Relaxed structures: F-43m BP(111)B on Fm-3m Li2O(111)

4 cells of BP(111)B on 4 of Li2O(111), with [1-10] along [10-1]; the film is strained by +0.8% and +0.8% in the plane and −0.1% along its normal. The learned potential PET-MAD placed the film on the substrate, for up to three pairs of terminations. DFT then relaxed up to 6 Å on each side of the interface, with the rest of the substrate held and the rest of the film rigid, and the same atoms of each slab alone.

The interface (36 B, 56 Li, 28 O and 36 P atoms), relaxed in r2SCAN+rVV10:
156
Lattice="6.4555 0 0 -3.2277 5.5906 0 0 0 53.76" pbc="T T F"
Li 0.002 1.861 6.596
Li 3.23 1.861 6.596
Li -1.612 4.657 6.596
Li 1.616 4.657 6.596
O -1.611 2.794 7.223
O 1.616 2.794 7.223
O -3.225 5.589 7.223
O 0.003 5.589 7.223
Li 1.618 0.932 7.881
Li 4.846 0.932 7.881
Li 0.004 3.727 7.881
Li 3.232 3.727 7.881
Li 1.614 2.793 9.193
Li 4.842 2.793 9.193
Li 0 5.588 9.193
Li 3.228 5.588 9.193
O 1.619 0.931 9.85
O 4.846 0.931 9.85
O 0.005 3.726 9.85
O 3.232 3.726 9.85
Li 0.001 1.862 10.497
Li 3.229 1.862 10.497
Li -1.613 4.657 10.497
Li 1.615 4.657 10.497
Li 1.614 0.932 11.802
Li 4.842 0.932 11.802
Li 0 3.727 11.802
Li 3.228 3.727 11.802
O 0 1.864 12.461
O 3.228 1.864 12.461
O -1.614 4.659 12.461
O 1.614 4.659 12.461
Li 0 0 13.12
Li 3.228 0 13.12
Li -1.614 2.795 13.12
Li 1.614 2.795 13.12
Li 0 1.864 14.438
Li 3.228 1.864 14.438
Li -1.614 4.659 14.438
Li 1.614 4.659 14.438
O 0 0 15.097
O 3.228 0 15.097
O -1.614 2.795 15.097
O 1.614 2.795 15.097
Li 1.614 0.932 15.755
Li 4.842 0.932 15.755
Li 0 3.727 15.755
Li 3.228 3.727 15.755
Li 0 0 17.073
Li 3.228 0 17.073
Li -1.614 2.795 17.073
Li 1.614 2.795 17.073
O 1.614 0.932 17.732
O 4.842 0.932 17.732
O 0 3.727 17.732
O 3.228 3.727 17.732
Li 0 1.864 18.391
Li 3.228 1.864 18.391
Li -1.614 4.659 18.391
Li 1.614 4.659 18.391
Li 1.635 0.945 19.663
Li 4.868 0.947 19.689
Li 3.254 3.744 19.689
Li -0.032 3.71 19.757
O 3.191 1.844 20.292
O 1.648 4.68 20.345
O 0.024 1.893 20.405
O -1.578 4.668 20.405
Li 0.14 0.083 21.002
Li 3.243 0.069 20.987
Li 1.68 2.776 20.986
Li 4.642 2.682 21.136
Li 1.818 4.779 22.149
Li -0.046 1.958 22.413
Li -1.558 4.576 22.413
O 0.079 0.049 22.9
O 4.608 2.664 23.006
O 1.448 3.202 23.24
O 0.266 5.25 23.239
Li 2.883 1.668 23.433
Li 4.992 0.895 23.787
Li 3.268 3.882 23.788
B 0.815 4.202 23.95
Li 0.833 0.486 24.537
Li -1.109 3.091 24.59
P 2.461 1.426 26.053
P 0.827 4.21 26.052
P -0.774 1.386 26.155
P -2.419 4.235 26.155
B 0.862 0.503 26.836
B 4.041 0.481 26.758
B -0.797 3.272 26.796
B 2.433 3.268 26.758
P 4.055 0.469 28.729
P -0.769 3.288 28.748
P 2.429 3.285 28.729
P 0.842 0.492 28.767
B 4.056 2.347 29.366
B 0.835 2.352 29.404
B -0.778 5.145 29.404
B 2.447 5.145 29.391
P 0.833 2.35 31.355
P 4.061 2.35 31.355
P -0.781 5.145 31.355
P 2.447 5.145 31.355
B -0.781 1.418 32.004
B 2.447 1.418 32.004
B -2.395 4.213 32.004
B 0.833 4.213 32.004
P -0.781 1.418 33.967
P 2.447 1.418 33.967
P -2.395 4.213 33.967
P 0.833 4.213 33.967
B 0.833 0.486 34.615
B 4.061 0.486 34.615
B -0.781 3.282 34.615
B 2.447 3.282 34.615
P 0.833 0.486 36.578
P 4.061 0.486 36.578
P -0.781 3.282 36.578
P 2.447 3.282 36.578
B 0.833 2.35 37.226
B 4.061 2.35 37.226
B -0.781 5.145 37.226
B 2.447 5.145 37.226
P 0.833 2.35 39.189
P 4.061 2.35 39.189
P -0.781 5.145 39.189
P 2.447 5.145 39.189
B -0.781 1.418 39.837
B 2.447 1.418 39.837
B -2.395 4.213 39.837
B 0.833 4.213 39.837
P -0.781 1.418 41.8
P 2.447 1.418 41.8
P -2.395 4.213 41.8
P 0.833 4.213 41.8
B 0.833 0.486 42.449
B 4.061 0.486 42.449
B -0.781 3.282 42.449
B 2.447 3.282 42.449
P 0.836 0.481 44.406
P 4.065 0.488 44.419
P -0.783 3.287 44.406
P 2.455 3.285 44.407
B 0.836 2.352 45.009
B 4.064 2.359 45.063
B -0.784 5.143 45.06
B 2.457 5.142 45.061
P 0.833 2.355 47.05
P 4.06 2.422 47.107
P -0.837 5.117 47.102
P 2.503 5.121 47.104
B 2.496 1.394 47.277
B 5.624 1.397 47.277
B 0.834 4.276 47.276

The strained slab of F-43m BP(111)B alone (36 B and 36 P atoms), relaxed in r2SCAN+rVV10:
72
Lattice="6.4555 0 0 -3.2277 5.5906 0 0 0 35.84" pbc="T T F"
B -0.714 3.326 6.948
P 2.513 1.462 7.504
P -0.714 1.524 7.737
P -2.274 4.226 7.737
P 0.846 4.227 7.737
B 0.968 0.57 8.297
B 4.058 0.571 8.298
B 2.514 3.247 8.297
B -0.714 3.326 8.671
P 0.897 0.528 10.312
P 4.128 0.528 10.312
P 2.513 3.326 10.312
P -0.714 3.324 10.509
B 0.92 2.38 11.015
B 4.106 2.381 11.015
B -0.715 5.212 11.015
B 2.513 5.188 10.986
P 0.899 2.392 12.973
P 4.127 2.392 12.973
P -0.715 5.187 12.973
P 2.513 5.187 12.973
B -0.715 1.46 13.622
B 2.513 1.46 13.622
B -2.329 4.255 13.622
B 0.899 4.255 13.622
P -0.715 1.46 15.584
P 2.513 1.46 15.584
P -2.329 4.255 15.584
P 0.899 4.255 15.584
B 0.899 0.528 16.233
B 4.127 0.528 16.233
B -0.715 3.324 16.233
B 2.513 3.324 16.233
P 0.899 0.528 18.196
P 4.127 0.528 18.196
P -0.715 3.324 18.196
P 2.513 3.324 18.196
B 0.899 2.392 18.844
B 4.127 2.392 18.844
B -0.715 5.187 18.844
B 2.513 5.187 18.844
P 0.899 2.392 20.807
P 4.127 2.392 20.807
P -0.715 5.187 20.807
P 2.513 5.187 20.807
B -0.715 1.46 21.455
B 2.513 1.46 21.455
B -2.329 4.255 21.455
B 0.899 4.255 21.455
P -0.715 1.46 23.418
P 2.513 1.46 23.418
P -2.329 4.255 23.418
P 0.899 4.255 23.418
B 0.899 0.528 24.066
B 4.127 0.528 24.066
B -0.715 3.324 24.066
B 2.513 3.324 24.066
P 0.902 0.523 26.024
P 4.131 0.53 26.037
P -0.717 3.329 26.024
P 2.521 3.327 26.025
B 0.902 2.393 26.627
B 4.13 2.401 26.681
B -0.718 5.184 26.678
B 2.523 5.184 26.679
P 0.898 2.396 28.668
P 4.126 2.464 28.725
P -0.771 5.159 28.72
P 2.569 5.162 28.722
B -0.766 1.439 28.895
B 2.562 1.436 28.895
B 0.9 4.318 28.894

The interface (36 B, 56 Li, 28 O and 36 P atoms), relaxed in r2SCAN+rVV10:
156
Lattice="6.4555 0 0 -3.2277 5.5906 0 0 0 56" pbc="T T F"
Li 0.002 1.861 6.562
Li 3.23 1.861 6.562
Li -1.612 4.657 6.562
Li 1.616 4.657 6.562
O -1.611 2.794 7.189
O 1.616 2.794 7.189
O -3.225 5.589 7.189
O 0.003 5.589 7.189
Li 1.618 0.932 7.848
Li 4.846 0.932 7.848
Li 0.004 3.727 7.848
Li 3.232 3.727 7.848
Li 1.614 2.793 9.159
Li 4.842 2.793 9.159
Li 0 5.588 9.159
Li 3.228 5.588 9.159
O 1.619 0.931 9.817
O 4.846 0.931 9.817
O 0.005 3.726 9.817
O 3.232 3.726 9.817
Li 0.001 1.862 10.463
Li 3.229 1.862 10.463
Li -1.613 4.657 10.463
Li 1.615 4.657 10.463
Li 1.614 0.932 11.768
Li 4.842 0.932 11.768
Li 0 3.727 11.768
Li 3.228 3.727 11.768
O 0 1.864 12.427
O 3.228 1.864 12.427
O -1.614 4.659 12.427
O 1.614 4.659 12.427
Li 0 0 13.086
Li 3.228 0 13.086
Li -1.614 2.795 13.086
Li 1.614 2.795 13.086
Li 0 1.864 14.404
Li 3.228 1.864 14.404
Li -1.614 4.659 14.404
Li 1.614 4.659 14.404
O 0 0 15.063
O 3.228 0 15.063
O -1.614 2.795 15.063
O 1.614 2.795 15.063
Li 1.614 0.932 15.722
Li 4.842 0.932 15.722
Li 0 3.727 15.722
Li 3.228 3.727 15.722
Li 0 0 17.039
Li 3.228 0 17.039
Li -1.614 2.795 17.039
Li 1.614 2.795 17.039
O 1.614 0.932 17.698
O 4.842 0.932 17.698
O 0 3.727 17.698
O 3.228 3.727 17.698
Li 0 1.864 18.357
Li 3.228 1.864 18.357
Li -1.614 4.659 18.357
Li 1.614 4.659 18.357
Li 1.614 0.932 19.68
Li 4.841 0.93 19.678
Li 0.002 3.729 19.678
Li 3.226 3.728 19.678
O -0.001 1.865 20.33
O 3.229 1.865 20.33
O -1.614 4.658 20.33
O 1.614 4.659 20.327
Li 3.229 0 20.995
Li -1.613 2.796 20.988
Li 1.614 2.797 20.995
Li 3.227 5.59 20.995
Li -0.002 1.865 22.328
Li 3.229 1.865 22.328
Li -1.614 4.658 22.329
Li 1.614 4.66 22.33
O 0.003 0.002 22.958
O 3.225 0.002 22.958
O -1.614 2.796 22.966
O 1.614 2.792 22.958
Li 1.614 0.933 23.647
Li 4.842 0.931 23.66
Li 0.002 3.727 23.66
Li 3.227 3.729 23.659
P 4.841 0.872 26.323
P 0.054 3.761 26.323
P 3.173 3.762 26.323
B -0.424 2.111 27.147
B 3.651 2.111 27.148
B -1.614 4.173 27.148
B 1.613 4.662 27.138
P 0.003 1.864 29.035
P 3.223 1.864 29.035
P -1.614 4.666 29.035
P 1.613 4.661 29.05
B 3.231 0.001 29.68
B 6.451 0.001 29.68
B -1.614 2.798 29.698
B 1.613 2.802 29.68
P 0 0.003 31.651
P 3.227 0.003 31.651
P -1.614 2.798 31.651
P 1.613 2.798 31.651
B 1.613 0.935 32.3
B 4.841 0.935 32.3
B 0 3.73 32.3
B 3.227 3.73 32.3
P 1.613 0.934 34.262
P 4.841 0.934 34.262
P 0 3.73 34.262
P 3.227 3.73 34.262
B 0 1.866 34.911
B 3.227 1.866 34.911
B -1.614 4.662 34.911
B 1.613 4.662 34.911
P 0 1.866 36.873
P 3.227 1.866 36.873
P -1.614 4.662 36.873
P 1.613 4.662 36.873
B 0 0.003 37.522
B 3.227 0.003 37.522
B -1.614 2.798 37.522
B 1.613 2.798 37.522
P 0 0.003 39.484
P 3.227 0.003 39.484
P -1.614 2.798 39.484
P 1.613 2.798 39.484
B 1.613 0.935 40.133
B 4.841 0.935 40.133
B 0 3.73 40.133
B 3.227 3.73 40.133
P 1.613 0.934 42.096
P 4.841 0.934 42.096
P 0 3.73 42.096
P 3.227 3.73 42.096
B 0 1.866 42.744
B 3.227 1.866 42.744
B -1.614 4.662 42.744
B 1.613 4.662 42.744
P -0.021 1.859 44.698
P 3.247 1.857 44.697
P 1.612 4.688 44.698
P -1.616 4.665 44.753
B 1.614 2.801 45.132
B 0.002 0.005 45.407
B 3.222 0.004 45.407
B -1.616 2.806 45.407
P 1.61 2.806 46.99
P 0.006 0.004 47.507
P 3.215 0.004 47.508
P -1.618 2.816 47.506
B 4.837 0.94 47.707
B 1.611 1.14 47.979
B 0.167 3.638 47.975
B 3.053 3.638 47.975
P 1.613 2.805 49.365

The strained slab of F-43m BP(111)B alone (36 B and 36 P atoms), relaxed in r2SCAN+rVV10:
72
Lattice="6.4555 0 0 -3.2277 5.5906 0 0 0 38.4" pbc="T T F"
P 4.84 0.867 7.7
P 0.056 3.761 7.701
P 3.169 3.762 7.7
B -0.409 2.1 8.5
B 3.634 2.1 8.5
B -1.615 4.19 8.5
B 1.612 4.66 8.526
P 0.011 1.858 10.394
P 3.215 1.857 10.394
P -1.615 4.673 10.394
P 1.613 4.66 10.427
B 6.451 0 11.048
B 1.613 2.8 11.048
B 4.84 2.796 11.045
B 0.001 5.59 11.048
P 3.226 0.001 13.013
P 6.454 0.001 13.013
P 1.612 2.796 13.013
P 4.84 2.796 13.013
B 1.612 0.933 13.661
B 4.84 0.933 13.661
B -0.001 3.728 13.661
B 3.226 3.728 13.661
P 1.612 0.933 15.624
P 4.84 0.933 15.624
P -0.002 3.728 15.624
P 3.226 3.728 15.624
B -0.001 1.864 16.273
B 3.226 1.864 16.273
B -1.615 4.66 16.273
B 1.612 4.66 16.273
P -0.001 1.864 18.235
P 3.226 1.864 18.235
P -1.615 4.66 18.235
P 1.612 4.66 18.235
B 3.226 0.001 18.884
B 6.454 0.001 18.884
B 1.612 2.796 18.884
B 4.84 2.796 18.884
P 3.226 0.001 20.846
P 6.454 0.001 20.846
P 1.612 2.796 20.846
P 4.84 2.796 20.846
B 1.612 0.933 21.495
B 4.84 0.933 21.495
B -0.001 3.728 21.495
B 3.226 3.728 21.495
P 1.612 0.933 23.457
P 4.84 0.933 23.457
P -0.002 3.728 23.457
P 3.226 3.728 23.457
B -0.001 1.864 24.106
B 3.226 1.864 24.106
B -1.615 4.66 24.106
B 1.612 4.66 24.106
P -0.022 1.857 26.06
P 3.246 1.855 26.059
P -1.617 4.663 26.115
P 1.611 4.686 26.06
B 1.613 2.799 26.494
B 0 0.003 26.769
B 3.221 0.002 26.769
B -1.617 2.804 26.769
P 1.609 2.804 28.352
P 0.005 0.002 28.869
P 3.213 0.002 28.87
P -1.62 2.814 28.868
B 4.836 0.938 29.069
B 1.609 1.138 29.341
B 0.165 3.636 29.337
B 3.052 3.636 29.337
P 1.611 2.804 30.727
